Relaxed surfaces of Sr3Ga2O6 (R-3c)

Miller indices refer to the conventional cell with roughly a = 9.6 Å, c = 10.8 Å. A slab's termination, or an adsorbate's site, needn't be the most stable one. Unless it was free, the lattice is the bulk crystal's, which may come from another functional.

A (21-34) slab (24 Ga, 72 O and 36 Sr atoms), relaxed in r2SCAN with the first 48 atoms held:
132
Lattice="6.6204 0 0 0.8316 21.3102 0 0 0 28.6229" pbc="T T F"
Sr 4.65 1.656 11.997
O 6.133 15.229 12.103
O 5.86 18.384 12.432
Sr 6.512 10.647 12.538
O 0.191 2.594 12.747
Sr 0.616 7.179 12.748
O 1.523 4.883 12.873
O 6.744 20.829 12.95
Sr 3.202 11.805 13.079
O 2.134 9.385 13.206
Ga 2.063 3.01 13.289
Ga 3.926 8.337 13.289
O 1.041 12.982 13.319
Ga 5.789 13.665 13.289
O 3.917 14.348 13.26
Ga 1.031 18.992 13.289
O 2.823 17.944 13.372
Sr 1.755 15.525 13.499
O 4.834 6.5 13.629
O 2.602 1.137 13.706
O 3.935 3.425 13.832
Sr 4.342 20.15 13.831
Sr 5.066 16.683 14.041
O 5.717 8.946 14.147
O 5.445 12.101 14.476
Sr 6.096 4.364 14.582
Sr 0.2 0.896 14.792
O 7.227 17.621 14.791
O 1.939 19.91 14.917
O 6.328 14.546 14.994
Sr 2.786 5.521 15.123
Ga 3.51 2.054 15.333
O 1.719 3.102 15.25
Ga 5.373 7.382 15.333
O 3.501 8.064 15.304
Ga 0.616 12.709 15.333
Ga 2.479 18.037 15.333
O 0.625 6.699 15.363
O 2.407 11.661 15.416
Sr 1.339 9.242 15.543
O 4.418 0.217 15.673
O 3.018 16.164 15.75
Sr 3.926 13.867 15.875
O 4.351 18.452 15.876
Sr 4.65 10.4 16.085
O 5.301 2.662 16.191
O 5.029 5.818 16.52
Sr 6.512 19.391 16.626
O 6.774 8.202 8.234
O 4.216 1.241 8.26
O 0.69 4.177 8.311
Sr 6.459 1.724 8.57
Sr 2.985 3.26 8.724
Sr 1.23 19.433 8.669
O 2.633 13.821 8.859
O 2.119 17.187 8.916
O 2.715 21.235 8.99
O 4.141 5.453 9.074
Ga 0.812 9.688 9.096
Ga 5.858 4.834 9.207
Sr 1.801 6.869 9.178
O 2.729 9.32 9.235
O 6.325 11.117 9.164
Ga 2.931 15.552 9.226
Ga 4.572 21.067 9.276
Sr 3.946 11.732 9.405
O 5.456 19.309 9.421
Sr 4.974 8.193 9.81
O 4.718 15.803 9.82
O 5.862 0.225 10.237
Sr 0.761 13.082 10.274
O 5.607 3.317 10.379
Sr 6.826 16.839 10.505
O 6.662 5.699 10.699
O 0.602 8.82 10.878
Sr 3.587 18.091 10.886
O 2.077 11.284 11.024
O 2.268 3.021 11.075
O 2.519 15.52 11.166
O 1.397 19.176 11.218
Ga 6.17 19.986 11.232
Ga 2.466 9.396 11.254
O 4.348 20.758 11.309
Sr 1.315 0.404 11.436
Ga 0.576 3.943 11.384
O 5.022 12.909 11.379
Ga 4.336 14.705 11.375
O 3.011 7.383 11.537
Sr 3.868 5.207 11.745
O 4.358 9.622 11.824
O 6.804 11.424 16.799
Sr 0.673 15.839 16.878
O 1.531 13.663 17.086
Ga 6.825 6.341 17.248
O 6.14 8.138 17.243
Ga 3.966 17.103 17.239
Sr 3.227 20.643 17.187
O 0.194 0.288 17.314
Ga 4.992 1.06 17.391
O 3.144 1.871 17.405
Ga 2.075 11.65 17.369
O 2.022 5.526 17.457
O 2.274 18.026 17.547
O 2.464 9.763 17.599
Sr 0.955 2.955 17.737
O 3.939 12.226 17.745
O 4.5 15.348 17.924
Sr 4.336 4.207 18.118
O 5.555 17.729 18.244
Sr 3.781 7.965 18.348
O 5.3 20.821 18.386
O 6.444 5.243 18.802
Sr 6.188 12.854 18.813
O 5.706 1.737 19.201
Sr 0.595 9.314 19.218
Ga 7.422 21.29 19.346
Ga 1.61 5.494 19.397
O 1.813 11.726 19.388
Sr 2.74 14.177 19.445
Ga 5.304 16.212 19.415
O 4.837 9.929 19.459
Ga 3.729 11.358 19.527
O 7.021 15.593 19.549
O 2.658 21.121 19.633
O 2.423 3.859 19.707
O 1.908 7.225 19.764
Sr 1.556 17.786 19.899
Sr 3.311 1.613 19.954
Sr 4.703 19.323 20.053
O 3.852 16.869 20.312
O 4.387 12.845 20.389
O 6.946 19.806 20.362

A (11-20) slab (24 Ga, 72 O and 36 Sr atoms), relaxed in r2SCAN with the first 44 atoms held:
132
Lattice="6.6204 0 0 -1.6632 18.0514 0 0 0 28.6002" pbc="T T F"
Sr 0.308 5.11 12.526
Sr 1.755 8.428 12.526
Sr -0.524 14.136 12.526
Sr 0.924 17.454 12.526
O 0.539 1.171 12.78
O 2.355 3.342 12.78
O -0.292 10.196 12.78
O 1.523 12.368 12.78
Sr 4.757 2.256 13.022
Sr 3.926 11.282 13.022
O 2.55 6.25 13.386
O -0.487 7.288 13.386
O 1.719 15.276 13.386
O -1.319 16.314 13.386
O 4.767 4.829 13.694
O 3.917 8.71 13.694
O 3.935 13.854 13.694
O 3.085 17.736 13.694
Ga 0 0 14.3
Ga 1.447 2.256 14.3
Ga 2.894 4.513 14.3
Ga 4.342 6.769 14.3
Ga -0.832 9.026 14.3
Ga 0.616 11.282 14.3
Ga 2.063 13.539 14.3
Ga 3.51 15.795 14.3
O 1.872 0.316 14.906
O 1.022 4.197 14.906
O 1.041 9.341 14.906
O 0.191 13.223 14.906
O 6.276 1.737 15.214
O 3.239 2.776 15.214
O 5.445 10.763 15.214
O 2.407 11.801 15.214
Sr 1.031 6.769 15.578
Sr 0.2 15.795 15.578
O 3.434 5.683 15.82
O 5.249 7.855 15.82
O 2.602 14.709 15.82
O 4.418 16.881 15.82
Sr 4.034 0.598 16.074
Sr 5.481 3.915 16.074
Sr 3.202 9.623 16.074
Sr 4.65 12.941 16.074
Sr 1.844 3.694 7.806
Sr 1.013 12.719 7.806
Sr 0.724 0.245 7.911
O -0.2 5.262 7.909
Sr -0.107 9.27 7.911
O -1.031 14.287 7.909
O 1.701 7.403 8.112
O 0.869 16.429 8.112
O 2.772 1.494 8.235
O 1.94 10.519 8.235
Sr 4.114 6.504 8.378
Sr 3.283 15.53 8.378
O 6.369 2.405 8.637
O 4.2 8.945 8.59
O 5.538 11.431 8.637
O 3.368 17.971 8.59
O 4.059 3.887 8.909
O 3.227 12.913 8.909
Ga 4.501 1.886 8.999
Ga 3.669 10.912 8.999
Ga 0.738 6.317 9.253
Ga -0.094 15.343 9.253
Ga 5.895 4.155 9.416
Ga 5.063 13.181 9.416
Ga 2.385 8.716 9.47
Ga 1.553 17.741 9.47
O 1.455 4.706 9.958
O 0.623 13.732 9.958
O 0.585 8.84 10.16
O -0.247 17.866 10.16
O 5.752 6.238 10.259
O 4.921 15.264 10.259
O 2.955 7.251 10.542
O 2.124 16.277 10.542
O 3.925 1.16 10.718
O 3.094 10.186 10.718
Sr 1.416 2.234 10.794
Sr 0.585 11.26 10.794
O 5.75 3.508 11.164
Sr 5.06 8.422 11.239
O 4.918 12.534 11.164
Sr 4.229 17.447 11.239
Sr 3.597 5.048 11.319
Sr 2.765 14.074 11.319
Sr 2.192 3.977 17.282
Sr 1.36 13.003 17.282
Sr 0.728 0.604 17.361
O 0.039 5.518 17.436
Sr -0.103 9.63 17.361
O -0.792 14.544 17.436
Sr 4.373 6.792 17.806
Sr 3.541 15.817 17.806
O 1.864 7.866 17.882
O 1.032 16.891 17.882
O 2.834 1.774 18.058
O 2.002 10.8 18.058
O 0.036 2.787 18.341
O -0.795 11.813 18.341
O 5.204 0.185 18.44
O 4.373 9.211 18.44
O 4.334 4.32 18.642
O 3.502 13.345 18.642
Ga 3.404 0.31 19.13
Ga 2.572 9.336 19.13
Ga -0.106 4.871 19.184
Ga -0.938 13.896 19.184
Ga 5.051 2.709 19.347
Ga 4.219 11.734 19.347
Ga 1.288 7.139 19.601
Ga 0.457 16.165 19.601
O 1.73 5.138 19.692
O 0.898 14.164 19.692
O 1.589 0.081 20.01
O -0.58 6.621 19.963
O 0.757 9.106 20.01
O -1.412 15.646 19.963
Sr 1.674 2.522 20.222
Sr 0.843 11.547 20.222
O 3.017 7.532 20.365
O 2.185 16.558 20.365
O 4.088 1.623 20.488
O 3.257 10.649 20.488
O 5.989 3.764 20.691
Sr 5.065 8.781 20.689
O 5.157 12.79 20.691
Sr 4.233 17.807 20.689
Sr 3.944 5.332 20.794
Sr 3.113 14.358 20.794

A (12-32) slab (16 Ga, 48 O and 24 Sr atoms), relaxed in r2SCAN with the first 34 atoms held:
88
Lattice="9.0639 0 0 -0.6074 11.6887 0 0 0 26.3453" pbc="T T F"
O 5.079 4.103 11.145
Sr 5.735 1.466 11.172
O 1.252 10.154 11.447
O 4.13 10.914 11.487
Sr 8.074 11.198 11.451
Ga 3.317 3.451 11.812
Ga 3.013 9.296 11.812
O 1.897 7.677 12.137
Sr 7.017 7.393 12.172
O 4.775 8.437 12.176
O 1.556 2.8 12.479
Sr 0.899 5.436 12.452
O 7.403 4.743 12.628
Sr 2.788 0.494 12.893
O 3.46 5.02 13.033
O 6.733 0.358 13.144
O 4.433 2.559 13.201
Ga 5.431 4.381 13.173
Ga 5.128 10.225 13.173
O 7.099 9.586 13.312
Sr 8.378 2.423 13.452
O 3.156 9.863 13.717
O 0.547 0.117 13.867
Sr 0.596 9.17 13.894
O 5.784 6.169 14.169
O 8.662 6.929 14.208
Sr 3.542 7.212 14.173
Ga 7.545 5.31 14.534
Ga 7.242 11.155 14.534
Sr 2.485 3.408 14.894
O 6.429 3.691 14.859
O 0.243 4.452 14.898
Sr 5.431 1.451 15.174
O 5.48 10.503 15.201
O 6.401 8.341 7.827
O 7.596 5.892 8.004
Sr 7.996 10.199 7.964
O 4.246 5.677 8.07
Ga 5.81 6.572 8.054
Sr 0.994 5.518 8.364
O 0.476 8.269 8.478
Sr 4.285 3.42 8.779
O 0.645 0.408 8.917
O 6.454 2.495 8.93
O 0.279 3.194 8.895
Ga 8.091 1.533 9.13
Ga 7.87 7.485 9.128
O 6.489 11.543 9.437
Sr 2.162 11.238 9.471
Sr 5.372 9.406 9.844
O 2.892 8.757 9.914
O 6.106 6.815 9.984
Sr 7.337 4.458 10.11
Ga 1.21 2.663 10.435
O 2.281 4.392 10.388
O 0.003 6.519 10.415
Ga 0.956 8.35 10.386
O 7.925 8.989 10.37
O 3.038 1.812 10.459
Sr 3.819 6.403 10.686
O 8.466 1.978 11.019
O 2.7 0.939 15.326
Sr 6.74 8.203 15.659
Ga 0.893 0.254 15.91
O 8.129 1.105 15.886
O 1.492 8.087 15.93
O 2.634 5.617 15.975
Ga 0.539 6.256 15.959
O 8.278 10.214 15.957
Sr 3.222 10.148 16.235
O 7.667 5.849 16.431
O 4.453 7.791 16.361
Sr 5.187 5.199 16.502
O 4.07 3.063 16.908
Sr 8.397 3.368 16.874
Ga 3.075 1.384 17.215
Ga 2.688 7.121 17.217
O 4.712 0.422 17.416
O 1.457 2.509 17.429
O 1.215 11.412 17.45
Sr 6.274 11.186 17.566
O 1.019 6.337 17.867
Sr 0.501 9.088 17.981
Ga 4.749 8.033 18.292
O 2.963 8.714 18.341
O 6.313 8.929 18.275
Sr 2.563 4.407 18.382
O 4.158 6.264 18.519

A (10-10) slab (16 Ga, 48 O and 24 Sr atoms), relaxed in r2SCAN with the first 36 atoms held:
88
Lattice="9.6522 0 0 0 10.7226 0 0 0 26.5207" pbc="T T F"
Sr 3.052 2.681 11.581
Sr 6.6 8.042 11.581
O 1.52 0.511 11.689
O 8.132 5.872 11.689
Ga 0 1.787 11.867
Ga 0 4.468 11.867
Sr 6.104 4.468 11.867
Ga 0 7.148 11.867
Ga 0 9.829 11.867
Sr 3.548 9.829 11.867
O 8.132 3.064 12.045
O 1.52 8.425 12.045
Sr 6.6 0.894 12.153
Sr 3.052 6.255 12.153
O 0.914 3.064 13.095
O 8.738 8.425 13.095
O 4.22 1.277 13.248
O 5.432 6.638 13.248
O 9.046 0.511 13.273
O 0.606 5.872 13.273
O 3.912 4.085 13.426
O 5.74 9.446 13.426
Sr 1.774 0.894 14.367
Sr 7.878 6.255 14.367
O 6.346 4.085 14.476
O 3.306 9.446 14.476
Ga 4.826 0 14.654
Ga 4.826 2.681 14.654
Sr 8.374 2.681 14.654
Ga 4.826 5.361 14.654
Sr 1.278 8.042 14.654
Ga 4.826 8.042 14.654
O 6.346 1.277 14.831
O 3.306 6.638 14.831
Sr 1.774 4.468 14.94
Sr 7.878 9.829 14.94
O 9.265 4.403 8.087
O 0.387 9.764 8.087
O 5.96 1.859 8.219
O 3.692 7.22 8.219
Sr 1.772 4.471 8.801
Sr 7.88 9.833 8.801
Sr 1.394 0.86 9.016
O 3.383 2.343 8.951
Sr 8.259 6.221 9.016
O 6.27 7.704 8.951
O 6.187 4.813 9.05
O 3.465 10.174 9.05
Ga 4.797 0.865 9.243
Sr 8.024 2.832 9.231
Ga 4.978 3.361 9.155
Ga 4.855 6.226 9.243
Sr 1.629 8.194 9.231
Ga 4.674 8.722 9.155
O 3.93 4.835 10.198
O 5.722 10.196 10.198
O 0.673 3.072 10.505
O 8.979 8.434 10.505
O 8.738 0.581 10.587
O 0.914 5.942 10.587
O 5.376 2.364 10.728
O 4.276 7.726 10.728
O 9.102 4.784 15.793
O 0.55 10.145 15.793
O 3.912 1.206 15.933
O 5.74 6.568 15.933
O 4.153 4.076 16.016
O 5.499 9.437 16.016
O 0.896 2.314 16.323
O 8.756 7.675 16.323
Ga 9.623 0.922 17.278
Sr 6.455 4.316 17.289
Ga 0.029 6.284 17.278
Sr 3.197 9.677 17.289
Ga 9.5 3.788 17.366
Ga 0.152 9.149 17.366
Sr 6.22 0.927 17.505
O 8.291 2.335 17.47
Sr 3.433 6.288 17.505
O 1.361 7.696 17.47
O 1.444 4.805 17.57
O 8.209 10.167 17.57
Sr 3.054 2.677 17.719
Sr 6.599 8.038 17.719
O 8.518 5.289 18.302
O 1.134 10.651 18.302
O 5.213 2.746 18.434
O 4.439 8.107 18.434

A (23-52) slab (24 Ga, 72 O and 36 Sr atoms), relaxed in r2SCAN with the first 56 atoms held:
132
Lattice="11.7045 0 0 4.6855 13.645 0 0 0 26.8195" pbc="T T F"
Sr 15.101 11.832 11.311
Sr 10.067 10.146 11.419
O 10.616 12.747 11.354
O 13.123 13.608 11.358
O 12.734 10.66 11.496
Ga 0.819 1.026 11.604
Ga 6.671 1.026 11.604
O 11.145 5.038 11.713
O 10.756 2.09 11.85
Sr 2.108 5.551 11.79
O 1.559 2.951 11.854
Sr 8.778 3.866 11.897
O 7.881 11.174 11.949
Sr 4.215 8.391 12.082
O 2.586 0.392 12.492
O 6.411 2.865 12.534
O 13.253 8.057 12.48
O 5.374 10.531 12.522
Ga 6.323 12.284 12.507
Ga 12.175 12.284 12.507
Sr 3.744 2.531 12.932
Sr 10.886 7.056 13.117
O 4.764 13.393 13.065
Sr 5.852 5.371 13.224
O 6.401 7.972 13.16
O 8.908 8.833 13.164
O 8.519 5.885 13.301
Ga 7.141 9.896 13.41
Ga 12.993 9.896 13.41
O 6.93 0.263 13.518
Sr 9.597 0.776 13.595
O 11.226 10.96 13.656
O 13.734 11.821 13.659
Sr 9.249 12.736 13.702
O 3.666 6.399 13.755
Sr 11.705 3.616 13.888
O 9.038 3.282 14.285
O 12.863 5.756 14.327
Ga 7.96 7.508 14.313
Ga 13.812 7.508 14.313
O 14.761 9.261 14.298
O 6.882 11.735 14.34
Sr 4.215 11.401 14.737
Sr 6.671 2.281 14.923
O 12.253 8.618 14.87
Sr 1.637 0.596 15.03
O 2.186 3.196 14.966
O 4.693 4.057 14.97
O 4.304 1.109 15.107
Ga 2.926 5.121 15.215
Ga 8.778 5.121 15.215
O 7.401 9.132 15.324
Sr 10.068 9.646 15.401
O 7.011 6.184 15.461
O 9.519 7.045 15.465
Sr 5.034 7.961 15.508
Sr 6.923 8.104 7.723
Sr 13.743 6.405 7.839
O 4.841 6.682 7.891
O 14.306 8.834 7.933
O 5.149 9.842 7.932
Ga 15.143 10.5 8.335
O 8.74 6.758 8.458
O 11.534 7.016 8.497
Sr 7.872 4.531 8.583
O 14.379 12.101 8.709
O 5.2 4.037 8.89
Ga 4.208 8.193 8.908
Ga 9.969 8.241 8.968
O 11.024 9.855 9.076
O 8.345 9.269 9.437
Sr 12.088 11.93 9.374
O 10.081 4.031 9.55
Sr 2.931 3.083 9.604
O 12.792 4.743 9.568
Sr 9.775 1.275 9.692
Ga 4.994 5.793 9.687
O 0.616 1.76 9.767
Ga 10.997 5.766 9.804
O 3.213 6.833 9.981
O 5.727 7.757 10.079
Sr 12.924 8.65 10.079
O 3.687 9.769 10.14
Sr 6.283 10.353 10.095
O 7.45 2.261 10.151
Sr 8.331 13.241 10.463
Ga 5.838 3.365 10.623
Ga 11.751 3.415 10.63
O 4.801 1.653 10.73
O 6.836 5.139 10.67
O 10.392 7.504 10.746
O 5.808 12.781 10.685
Sr 7.897 7.324 11.094
O 4.276 4.5 11.294
O 11.173 1.647 15.525
Sr 12.237 12.468 15.725
O 8.613 1.008 16.149
O 10.648 4.494 16.089
O 2.622 7.011 16.135
O 9.742 12.288 16.073
Ga 3.699 2.732 16.189
Ga 9.611 2.782 16.197
Sr 11.804 6.551 16.356
O 7.999 3.887 16.669
Sr 13.851 9.439 16.725
O 4.743 10.023 16.679
Sr 7.211 11.142 16.74
O 14.408 12.035 16.741
O 5.218 12.959 16.838
Ga 4.452 0.381 17.016
Ga 10.455 0.354 17.132
O 3.129 4.388 17.053
Sr 5.674 4.872 17.127
Sr 12.518 3.064 17.216
O 2.657 1.404 17.251
O 5.368 2.116 17.27
Sr 8.047 7.862 17.445
O 11.79 10.523 17.382
O 9.111 9.937 17.744
O 10.25 2.111 17.929
Ga 4.222 11.599 17.912
Ga 10.166 11.551 17.851
O 5.755 7.691 18.11
Sr 7.577 1.616 18.237
O 8.601 12.776 18.323
O 11.395 13.034 18.361
Ga 4.991 9.292 18.485
O 14.985 9.95 18.887
O 5.829 10.959 18.887
O 15.293 13.11 18.928
Sr 6.392 13.387 18.98
Sr 13.212 11.688 19.097

A (22-43) slab (24 Ga, 72 O and 36 Sr atoms), relaxed in r2SCAN with the first 46 atoms held:
132
Lattice="9.0639 0 0 3.9246 15.9086 0 0 0 27.3949" pbc="T T F"
O 6.391 0.614 11.7
O 6.733 6.58 11.695
O 9.269 1.356 11.868
Sr 4.15 1.641 11.882
Sr 1.203 3.618 11.942
O 3.763 4.331 11.886
O 7.403 10.989 11.937
Sr 9.963 11.702 11.882
Sr 7.017 13.679 11.942
Ga 12.077 15.614 11.912
O 10.961 13.964 11.955
O 4.433 8.74 12.129
O 4.775 14.706 12.124
O 9.611 6.22 12.366
Sr 8.378 8.563 12.352
Ga 5.431 10.539 12.412
O 3.46 11.192 12.384
Ga 7.849 5.464 12.912
Ga 1.203 0.389 13.412
O 7.099 15.644 13.44
Sr 7.32 2.365 13.471
O 6.088 4.708 13.458
O 2.201 2.188 13.695
O 5.784 12.13 13.7
O 2.871 6.597 13.937
Sr 5.431 7.31 13.882
Sr 2.485 9.286 13.941
Ga 7.545 11.222 13.912
O 8.662 12.873 13.868
Sr 3.542 13.158 13.882
Sr 9.66 15.134 13.941
O 12.22 15.847 13.886
O 6.429 9.571 13.955
O 8.965 4.347 14.128
O 9.307 10.314 14.124
O 5.079 1.828 14.366
Sr 3.846 4.171 14.352
Ga 9.963 6.147 14.412
O 7.992 6.8 14.384
Ga 3.317 1.072 14.912
O 11.631 11.252 15.44
Ga 9.66 11.905 15.412
O 1.556 0.316 15.457
Sr 6.713 13.881 15.471
O 10.316 7.738 15.7
O 10.658 13.704 15.695
O 8.576 14.819 7.478
O 3.368 12.4 7.747
Sr 10.174 12.486 7.666
O 1.546 1.337 7.785
O 3.073 3.907 7.809
O 6.322 9.43 7.849
Sr 4.076 10.238 7.826
Sr 3.941 1.34 7.922
O 9.077 10.251 7.91
Sr 6.356 4.653 7.983
Sr 2.711 6.441 8.027
Ga 7.971 8.524 7.972
O 7.173 6.778 8.078
O 9.837 7.736 8.202
Ga 1.421 3.063 8.371
O 8.747 3.713 8.535
Ga 7.831 14.258 8.977
Ga 10.065 9.297 9.312
O 3.32 8.39 9.407
Sr 7.207 11.107 9.403
O 5.236 2.857 9.46
O 6.232 13.602 9.557
O 11.132 10.823 9.737
Sr 1.304 0.113 9.777
Ga 3.59 4.016 9.768
O 4.897 5.531 9.802
Sr 8.778 6.023 9.813
Sr 7.465 2.065 9.899
O 1.98 5.195 9.891
Sr 5.727 7.969 9.87
O 9.169 13.232 9.928
O 11.786 15.386 9.889
O 8.225 8.79 9.974
Sr 3.805 12.881 9.992
O 2.426 2.46 10.092
O 8.169 15.642 10.269
O 5.016 10.629 10.356
Ga 10.008 14.921 10.528
Ga 3.277 9.792 10.89
O 7.492 4.055 11.4
Ga 5.688 4.914 11.479
Sr 2.789 6.806 11.474
O 10.653 9.037 11.586
Sr 8.162 8.729 15.792
Sr 5.104 10.698 15.837
O 7.284 2.283 15.947
Sr 0.96 2.98 15.85
Ga 2.991 6.885 15.924
O 3.982 8.555 15.92
O 7.667 11.492 15.916
O 2.042 5.163 16.03
Sr 7.139 4.993 16.052
O 8.295 15.752 16.132
O 4.479 13.347 16.175
Ga 5.432 1.563 16.292
O 4.902 6.089 16.261
O 3.657 2.4 16.426
Sr 12.352 15.689 16.391
Ga 11.75 12.531 16.899
O 6.228 9.119 17.413
O 9.952 11.863 17.45
Ga 4.915 7.637 17.535
O 7.868 6.671 17.611
O 8.795 3.961 17.669
Sr 11.241 9.584 17.698
O 6.278 0.832 17.812
Ga 7.463 2.39 17.868
Sr 9.633 14.438 17.899
Sr 2.521 0.717 18.043
Sr 3.917 4.365 17.959
O 3.118 7.186 17.99
O 3.99 11.471 18.013
Ga 4.737 13.218 18.097
Sr 10.022 6.103 18.19
O 12.07 13.988 18.248
O 6.124 3.617 18.29
Sr 7.696 11.269 18.272
O 6.485 13.713 18.303
O 9.081 1.511 18.42
Ga 7.318 8.119 18.589
O 8.827 9.151 18.695
O 2.45 2.857 19.009
Ga 9.755 3.187 19.186
O 5.799 7.253 19.248
Sr 7.108 5.186 19.693
O 9.292 4.571 20.246

A (02-21) slab (24 Ga, 72 O and 36 Sr atoms), relaxed in r2SCAN with the first 50 atoms held:
132
Lattice="9.0639 0 0 -1.2148 16.3405 0 0 0 27.1982" pbc="T T F"
Sr 4.003 6.124 11.594
Sr 7.928 14.294 11.594
Ga 4.836 3.042 11.652
Sr 0.529 8.13 11.71
Ga -0.304 11.212 11.652
Sr 4.453 16.3 11.71
O 1.724 0.004 11.992
O 5.648 8.174 11.992
O 3.074 3.73 12.281
O 6.999 11.9 12.281
O 5.952 4.46 12.498
O 0.812 12.63 12.498
Ga 2.722 1.712 12.626
Sr 0.832 4.715 12.626
Ga 6.646 9.882 12.626
Sr 4.757 12.885 12.626
O 2.77 8.16 12.753
O 6.695 16.33 12.753
O 0.75 2.268 12.97
O 4.675 10.438 12.97
O 4.693 1.872 13.259
O -0.446 10.042 13.259
Sr 6.95 6.467 13.541
Sr 1.81 14.638 13.541
Ga 0.607 0.382 13.599
Ga 4.532 8.552 13.599
Sr 7.253 2.467 13.657
Sr 2.114 10.637 13.657
O 0.446 7.062 13.939
O 4.371 15.233 13.939
O 4.389 6.667 14.228
O -0.75 14.837 14.228
O 2.369 0.774 14.445
O 6.294 8.944 14.445
Sr 4.307 4.219 14.573
Ga 2.418 7.222 14.573
Sr -0.832 12.389 14.573
Ga 6.342 15.393 14.573
O 8.251 4.474 14.7
O 3.112 12.645 14.7
O 2.065 5.205 14.917
O 5.99 13.375 14.917
O 8.555 0.76 15.207
O 3.416 8.93 15.207
Sr 4.611 0.805 15.488
Ga 0.304 5.893 15.546
Sr -0.529 8.975 15.488
Ga 4.228 14.063 15.546
Sr 1.136 2.81 15.604
Sr 5.061 10.981 15.604
O 2.657 10.22 7.198
Sr -0.012 2.321 7.397
Sr 3.662 12.411 7.408
O 7.364 0.77 7.677
Ga 3.892 9.119 7.813
O 1.107 5.391 8.132
O 5.473 13.778 8.056
O 2.018 1.699 8.262
O 5.501 9.647 8.354
O 7.43 3.946 8.637
Ga 6.11 15.484 8.588
Sr 5.525 1.884 8.68
Sr 0.711 10.397 8.692
O 3.351 7.751 8.876
O 2.231 13.528 8.884
Ga 1.661 6.929 9.024
O 0.274 8.137 9.068
O 4.205 15.855 9.275
Ga -0.186 4.919 9.353
Sr 6.914 7.953 9.533
O 7.746 15.58 9.474
Sr 1.362 16.035 9.474
Sr 2.592 3.589 9.572
Sr 6.464 12.063 9.591
Ga 4.042 13.992 9.79
O 4.884 4.287 10.017
O 4.048 11.961 9.969
O -0.127 12.343 10.036
O 0.407 3.59 10.438
Ga 6.699 4.247 10.448
O 7.743 5.851 10.624
Ga 1.736 12.706 10.614
O 1.773 6.21 10.731
Sr 8.89 1.335 10.764
O 3.742 1.628 10.809
Sr 3.857 9.724 10.764
O 7.625 9.805 10.832
O 5.637 14.117 10.824
O 6.596 2.356 10.962
O 1.582 10.557 11.004
O 2.822 14.119 11.348
O 6.242 2.985 15.85
O 7.482 6.548 16.194
O 2.468 14.748 16.237
O 3.427 2.987 16.375
O 1.439 7.3 16.366
Sr 5.207 7.381 16.434
O 5.322 15.477 16.389
Sr 0.174 15.77 16.434
O 7.29 10.895 16.467
Ga 7.328 4.399 16.585
O 1.321 11.254 16.574
Ga 2.365 12.858 16.75
O -0.407 13.515 16.76
O 0.127 4.762 17.162
O 5.016 5.143 17.229
O 4.18 12.818 17.181
Ga 5.022 3.113 17.408
Sr 2.6 5.042 17.608
Sr 6.472 13.515 17.626
Sr 7.702 1.069 17.724
O 1.318 1.525 17.724
Sr 2.15 9.152 17.665
Ga 0.186 12.185 17.845
O 4.858 1.25 17.923
O -0.274 8.968 18.13
Ga 7.403 10.176 18.174
O 6.833 3.577 18.314
O 5.713 9.353 18.322
Sr 8.353 6.708 18.506
Sr 3.539 15.221 18.518
Ga 2.954 1.621 18.61
O 1.634 13.158 18.561
O 3.563 7.458 18.844
O 7.046 15.405 18.936
O 3.591 3.327 19.142
O 7.957 11.714 19.067
Ga 5.172 7.986 19.386
O 1.7 16.335 19.522
Sr 5.402 4.693 19.79
Sr 0.012 14.783 19.801
O 6.407 6.885 20
